Relaxed structures from a DFT study of Ni on C's site in C (Fd-3m)

They can include metastable forms and reference structures, such as a clean host or a free molecule. Learned potentials proposed many of the starting structures, and made any amorphous part.

A periodic cell (C255Ni, net moment 2 μB), relaxed in r2SCAN:
256
Lattice="-7.1195 7.1195 7.1195 7.1195 -7.1195 7.1195 7.1195 7.1195 -7.1195" pbc="T T T"
C 6.227 6.227 -6.225
C 7.115 5.341 -5.339
C 5.338 7.119 -5.337
C 6.228 4.449 -4.448
C 4.45 6.23 -4.448
C 3.562 3.56 -3.558
C 7.118 3.56 -3.56
C 5.339 5.34 -3.559
C 3.563 7.124 -3.559
C 2.675 2.673 -2.666
C 6.229 2.669 -2.67
C 8.007 4.45 -2.671
C 4.451 4.45 -2.669
C 2.678 6.239 -2.67
C 6.229 6.23 -2.67
C 4.45 8.012 -2.671
C 3.562 1.781 -1.779
C 7.118 1.779 -1.78
C 10.659 1.761 -1.761
C 1.794 3.567 -1.772
C 5.34 3.559 -1.78
C 8.9 3.557 -1.782
C 3.564 5.343 -1.779
C 7.119 5.338 -1.781
C 1.781 7.124 -1.781
C 5.34 7.12 -1.781
C 3.558 8.901 -1.783
C 2.673 0.893 -0.887
C 6.228 0.891 -0.89
C 9.766 0.882 -0.868
C 0.922 2.672 -0.858
C 4.451 2.67 -0.889
C 8.007 2.668 -0.889
C 6.229 4.446 -0.893
C 2.677 4.454 -0.885
C 0.893 6.236 -0.886
C 4.45 6.23 -0.891
C 2.666 8.012 -0.894
C -0.002 0 0.003
C 3.56 0.004 -0.002
C 7.115 0 0.002
C 10.674 -0.009 0.012
C 1.796 1.783 0.017
C 5.339 1.78 0.001
C 8.889 1.777 0.01
C 0.007 3.564 0.012
C 3.564 3.56 0.004
C 7.119 3.558 -0.001
C 1.782 5.342 0.003
C 5.339 5.334 -0.005
C -0.002 7.122 0.002
C 3.558 7.121 -0.003
C 1.762 8.902 -0.017
C 2.666 -0.883 0.886
C 6.227 -0.886 0.888
C 9.785 -0.894 0.897
C 0.891 0.892 0.894
C 4.45 0.891 0.891
C 8.003 0.89 0.896
C 11.567 0.888 0.894
C -0.889 2.671 0.894
C 2.678 2.67 0.9
C 6.229 2.669 0.891
C 9.788 2.668 0.891
C 4.45 4.448 0.891
C 8.011 4.446 0.888
C 0.893 4.453 0.897
C -0.891 6.235 0.896
C 2.67 6.231 0.892
C 6.23 6.216 0.877
C 0.885 8.011 0.888
C 4.444 8.014 0.881
C 2.637 9.791 0.857
C 0.882 11.572 0.886
C 3.525 8.914 1.741
C 3.554 -1.768 1.772
C 7.118 -1.778 1.781
C 10.679 -1.783 1.784
C 1.777 0.003 1.781
C 5.338 0.002 1.78
C 8.897 0 1.783
C -0.001 1.78 1.782
C 3.563 1.781 1.785
C 7.116 1.78 1.783
C 10.678 1.779 1.781
C -1.781 3.56 1.781
C 1.781 3.559 1.784
C 5.34 3.559 1.781
C 8.9 3.558 1.78
C -0.002 5.341 1.783
C 3.558 5.336 1.782
C 7.12 5.335 1.779
C -1.781 7.122 1.783
C 1.776 7.12 1.781
C 5.337 7.109 1.77
C -0.003 8.899 1.78
C -1.782 10.675 1.785
C 1.767 10.684 1.772
C 6.228 -2.663 2.67
C 9.793 -2.667 2.673
C 2.647 -2.648 2.663
C 0.883 -0.884 2.67
C 4.448 -0.886 2.668
C 8.011 -0.886 2.672
C -0.892 0.891 2.671
C 2.669 0.89 2.671
C 6.228 0.891 2.671
C 9.789 0.891 2.671
C -2.671 2.669 2.67
C 0.888 2.668 2.672
C 4.45 2.668 2.672
C 8.008 2.669 2.67
C -0.892 4.449 2.671
C 2.666 4.445 2.673
C 6.229 4.447 2.67
C -2.67 6.23 2.67
C 0.885 6.227 2.672
C 4.444 6.22 2.675
C -0.892 8.01 2.671
C 2.662 8.01 2.67
C -2.67 9.788 2.672
C 0.885 9.79 2.668
C 3.539 -3.541 3.542
C 7.158 -3.527 3.575
C 1.769 -1.77 3.557
C 5.341 -1.777 3.558
C 8.915 -1.764 3.563
C -0.004 0.002 3.56
C 3.559 0.001 3.56
C 7.119 0.002 3.56
C -1.781 1.78 3.56
C 1.779 1.779 3.561
C 5.338 1.78 3.561
C 8.898 1.78 3.559
C -3.56 3.559 3.559
C -0.006 3.555 3.561
C 3.558 3.557 3.562
C 7.118 3.558 3.559
C -1.782 5.34 3.559
C 1.762 5.323 3.563
C 5.337 5.334 3.562
C -3.56 7.12 3.559
C -0.003 7.119 3.56
C 3.525 7.08 3.575
C -1.781 8.9 3.561
C 1.776 8.897 3.558
C 4.455 -2.667 4.444
C 2.668 -0.889 4.448
C 0.889 0.89 4.45
C 4.449 0.89 4.45
C 8.008 0.891 4.449
C -0.893 2.668 4.449
C 6.226 2.668 4.448
C 9.787 2.67 4.448
C 0.879 4.44 4.45
C 8.008 4.448 4.448
C -2.672 4.45 4.448
C -4.449 6.23 4.448
C -0.893 6.23 4.449
C -2.67 8.012 4.448
C 2.666 9.783 4.444
C 8.042 -2.638 4.452
C 6.231 -0.886 4.451
C 2.668 2.667 4.451
C 4.446 4.443 4.453
C 2.637 6.196 4.452
C 6.224 6.22 4.455
C 0.885 8.007 4.451
C 6.396 -4.327 4.573
C 4.325 7.843 4.574
C 3.561 -1.781 5.337
C 7.127 -1.768 5.344
C 1.78 -0.001 5.339
C 5.339 0.001 5.34
C -0.002 1.779 5.339
C 3.56 1.778 5.339
C 7.114 1.781 5.335
C -1.783 3.56 5.337
C 1.775 3.554 5.341
C 5.337 3.557 5.341
C 8.895 3.56 5.335
C -3.561 5.343 5.335
C -0.005 5.337 5.339
C 3.551 5.324 5.348
C 7.117 5.336 5.34
C -5.338 7.121 5.34
C -1.782 7.124 5.335
C 1.767 7.111 5.344
C 7.158 -5.325 5.373
C 5.357 -3.541 5.359
C 5.324 7.08 5.373
C 6.228 -6.229 6.237
C 4.455 -4.456 6.232
C 2.672 -2.673 6.227
C 0.891 -0.892 6.227
C 4.45 -0.889 6.23
C -0.891 0.89 6.227
C 2.672 0.889 6.227
C 6.227 0.89 6.229
C -2.674 2.673 6.224
C 0.888 2.668 6.228
C 4.448 2.667 6.231
C 7.999 2.67 6.22
C 2.664 4.441 6.234
C 6.226 4.445 6.233
C -4.455 4.454 6.221
C -0.894 4.452 6.225
C -2.671 6.239 6.22
C 0.882 6.226 6.233
C 6.236 -2.648 6.251
C 4.446 6.196 6.262
C 5.341 -5.342 7.123
C 3.561 -3.563 7.118
C 1.781 -1.782 7.118
C 5.341 -1.77 7.129
C 0.001 -0.002 7.115
C 3.56 -0.001 7.119
C -1.783 1.781 7.115
C 1.784 1.779 7.114
C 5.338 1.779 7.12
C -3.568 3.567 7.105
C -0.002 3.56 7.117
C 3.558 3.554 7.123
C 7.114 3.559 7.117
C -5.344 5.342 7.117
C 1.776 5.336 7.123
C 5.336 5.323 7.136
C -1.784 5.356 7.103
C 4.45 -2.67 8.011
C 2.672 -0.892 8.008
C 0.903 0.889 7.996
C 4.449 0.89 8.01
C -0.896 2.674 8
C 2.671 2.668 8.01
C 6.227 2.668 8.01
C 0.887 4.448 8.012
C 4.449 4.44 8.019
C -2.673 4.481 7.976
C 3.56 -1.781 8.899
C 1.784 -0.002 8.898
C 0.009 1.781 8.89
C 3.56 1.779 8.9
C -1.796 3.593 8.86
C 1.782 3.56 8.901
C -2.795 2.793 9.623
C -0.807 0.806 9.706
C 2.672 -2.673 9.789
C 0.903 -0.904 9.788
C 2.672 0.89 9.79
C 0.899 2.674 9.794
C 1.785 -1.786 10.679
C 0.009 -0.01 10.681
Ni -1.828 1.827 10.727
C 1.784 1.781 10.681
C 0.899 0.894 11.574
C 0.887 -0.888 13.348

A periodic cell (C255Ni, charge -1, net moment 3 μB), relaxed in r2SCAN:
256
Lattice="-7.1195 7.1195 7.1195 7.1195 -7.1195 7.1195 7.1195 7.1195 -7.1195" pbc="T T T"
C 6.226 6.228 -6.226
C 7.114 5.342 -5.339
C 5.337 7.119 -5.338
C 6.227 4.449 -4.449
C 4.449 6.23 -4.448
C 3.56 3.56 -3.558
C 7.117 3.56 -3.56
C 5.338 5.34 -3.559
C 3.563 7.123 -3.558
C 2.672 2.671 -2.668
C 4.45 4.449 -2.67
C 8.006 4.451 -2.672
C 2.677 6.238 -2.67
C 6.228 6.23 -2.671
C 4.45 8.011 -2.67
C 3.56 1.781 -1.779
C 7.117 1.779 -1.779
C 10.651 1.761 -1.753
C 1.79 3.566 -1.773
C 5.34 3.556 -1.783
C 8.898 3.557 -1.782
C 3.563 5.342 -1.779
C 7.118 5.337 -1.783
C 1.782 7.123 -1.779
C 5.339 7.12 -1.781
C 3.559 8.9 -1.781
C 2.671 0.892 -0.888
C 6.227 0.89 -0.89
C 9.761 0.89 -0.862
C 0.916 2.67 -0.862
C 4.45 2.669 -0.89
C 8.006 2.668 -0.888
C 6.228 4.441 -0.898
C 2.675 4.453 -0.886
C 0.892 6.236 -0.886
C 4.451 6.228 -0.892
C 2.667 8.012 -0.892
C 3.558 0.004 -0.002
C 7.114 0 0.003
C 10.672 -0.006 0.012
C 1.793 1.784 0.015
C 5.338 1.78 0
C 8.884 1.776 0.015
C 0.005 3.566 0.012
C 3.563 3.56 0.003
C 7.118 3.556 -0.002
C 1.782 5.343 0.004
C 5.342 5.325 -0.014
C -0.001 7.123 0.003
C 3.561 7.122 0
C 1.765 8.903 -0.014
C 2.665 -0.884 0.887
C 6.226 -0.887 0.889
C 9.785 -0.893 0.897
C 0.89 0.892 0.893
C 4.449 0.891 0.891
C 8 0.89 0.899
C 11.567 0.888 0.894
C -0.89 2.671 0.894
C 2.677 2.669 0.899
C 6.228 2.669 0.891
C 9.787 2.668 0.893
C 4.451 4.447 0.889
C 8.011 4.443 0.887
C 0.892 4.453 0.897
C -0.892 6.238 0.899
C 2.671 6.232 0.893
C 6.229 6.202 0.863
C 0.886 8.012 0.889
C 4.451 8.012 0.886
C 2.642 9.789 0.863
C 0.882 11.572 0.887
C 3.553 -1.769 1.774
C 7.116 -1.78 1.783
C 10.678 -1.783 1.784
C 1.776 0.004 1.78
C 5.337 0.001 1.78
C 8.895 0 1.784
C -0.001 1.781 1.782
C 3.563 1.781 1.784
C 7.114 1.779 1.784
C 10.678 1.779 1.782
C -1.78 3.56 1.782
C 1.782 3.56 1.784
C 5.339 3.558 1.78
C 8.901 3.556 1.78
C -0.001 5.342 1.784
C 3.561 5.339 1.783
C 7.124 5.328 1.774
C -1.78 7.123 1.784
C 1.778 7.122 1.783
C 5.358 7.093 1.754
C -0.002 8.9 1.78
C 3.532 8.918 1.754
C -1.782 10.675 1.784
C 1.768 10.685 1.774
C 6.226 -2.666 2.672
C 9.791 -2.669 2.672
C 2.642 -2.643 2.67
C 0.881 -0.882 2.671
C 4.447 -0.887 2.669
C 8.01 -0.887 2.672
C -0.893 0.892 2.671
C 2.669 0.891 2.671
C 6.227 0.891 2.672
C 9.788 0.89 2.671
C -2.669 2.668 2.671
C 0.888 2.669 2.671
C 4.45 2.669 2.672
C 8.008 2.669 2.671
C -0.892 4.449 2.671
C 2.667 4.447 2.672
C 6.23 4.446 2.669
C -2.67 6.23 2.671
C 0.886 6.228 2.672
C 4.451 6.225 2.672
C -0.892 8.011 2.672
C 2.664 8.012 2.672
C -2.67 9.788 2.672
C 0.886 9.791 2.669
C 3.532 -3.533 3.541
C 7.145 -3.533 3.579
C 1.765 -1.766 3.556
C 5.338 -1.778 3.56
C 8.912 -1.766 3.564
C -0.005 0.004 3.559
C 3.559 0.001 3.559
C 7.118 0.001 3.561
C -1.781 1.78 3.56
C 1.779 1.78 3.56
C 5.338 1.78 3.56
C 8.898 1.78 3.56
C -3.557 3.556 3.559
C -0.005 3.556 3.561
C 3.559 3.558 3.561
C 7.118 3.558 3.559
C -1.781 5.34 3.56
C 1.765 5.325 3.564
C 5.338 5.337 3.56
C -3.56 7.12 3.559
C -0.002 7.12 3.561
C 3.532 7.093 3.579
C -1.781 8.899 3.56
C 1.777 8.899 3.56
Ni 5.338 8.899 3.56
C 4.451 -2.666 4.448
C 2.667 -0.887 4.448
C 0.888 0.89 4.449
C 4.45 0.891 4.449
C 8.008 0.891 4.45
C -0.893 2.668 4.449
C 2.669 2.669 4.45
C 6.227 2.669 4.449
C 9.788 2.669 4.449
C -2.67 4.449 4.449
C 0.881 4.441 4.45
C 8.01 4.447 4.448
C -4.448 6.228 4.448
C -0.892 6.23 4.45
C 6.226 6.225 4.448
C -2.67 8.011 4.448
C -0.892 9.788 4.449
C 2.664 9.787 4.448
C 8.035 -2.643 4.45
C 6.23 -0.887 4.452
C 4.447 4.446 4.452
C 2.642 6.202 4.45
C 0.886 8.008 4.452
C 6.357 -4.321 4.579
C 4.32 7.88 4.579
C 3.561 -1.78 5.338
C 7.124 -1.769 5.346
C 1.782 0 5.336
C 5.339 0.001 5.34
C -0.001 1.779 5.339
C 3.563 1.779 5.336
C 7.114 1.781 5.336
C -1.782 3.56 5.339
C 1.776 3.556 5.34
C 5.337 3.558 5.34
C 8.895 3.56 5.336
C -3.561 5.342 5.336
C -0.005 5.337 5.34
C 3.553 5.328 5.346
C 7.116 5.339 5.338
C -1.782 7.123 5.336
C 1.768 7.113 5.346
C 7.145 -5.321 5.367
C 5.358 -3.533 5.367
C 5.319 7.093 5.367
C 6.226 -6.227 6.234
C 4.451 -4.452 6.234
C 2.671 -2.672 6.227
C 0.892 -0.893 6.224
C 4.451 -0.887 6.231
C -0.89 0.888 6.227
C 2.677 0.89 6.222
C 6.228 0.891 6.23
C -2.672 2.671 6.227
C 0.89 2.668 6.227
C 4.449 2.669 6.23
C 8 2.669 6.222
C 2.665 4.443 6.233
C 6.226 4.447 6.231
C -4.454 4.453 6.224
C -0.893 4.451 6.227
C -2.671 6.238 6.222
C 0.882 6.226 6.233
C 6.228 -2.643 6.257
C 4.448 6.202 6.257
C 7.116 -7.117 7.12
C 5.338 -5.34 7.122
C 3.561 -3.562 7.12
C 1.782 -1.783 7.117
C 5.342 -1.766 7.134
C 0.005 -0.006 7.109
C 3.563 0 7.117
C -1.781 1.78 7.118
C 1.793 1.776 7.106
C 5.338 1.78 7.12
C -3.567 3.566 7.109
C -0.004 3.557 7.12
C 3.558 3.556 7.123
C 7.114 3.56 7.117
C -5.344 5.343 7.117
C 1.775 5.336 7.123
C 5.335 5.325 7.134
C -1.785 5.354 7.106
C 4.451 -2.669 8.013
C 2.675 -0.893 8.007
C 0.916 0.89 7.983
C 4.45 0.89 8.01
C -0.893 2.668 8.006
C 2.671 2.668 8.009
C 6.227 2.669 8.01
C 0.886 4.447 8.012
C 4.449 4.441 8.018
C -2.671 4.477 7.983
C 3.563 -1.783 8.9
C 1.79 -0.006 8.894
C 0.026 1.761 8.873
C 3.56 1.779 8.9
C -1.8 3.586 8.873
C 1.779 3.557 8.902
C -0.762 0.761 9.661
C -2.8 2.799 9.661
C 2.677 -2.678 9.79
C 0.916 -0.917 9.79
C 2.672 0.888 9.788
C 0.893 2.668 9.792
C 1.793 -1.794 10.676
C 0.026 -0.027 10.661
C 1.781 1.78 10.68
C 0.893 0.892 11.567
C 1.779 0.002 12.457
C 0.886 -0.887 13.347
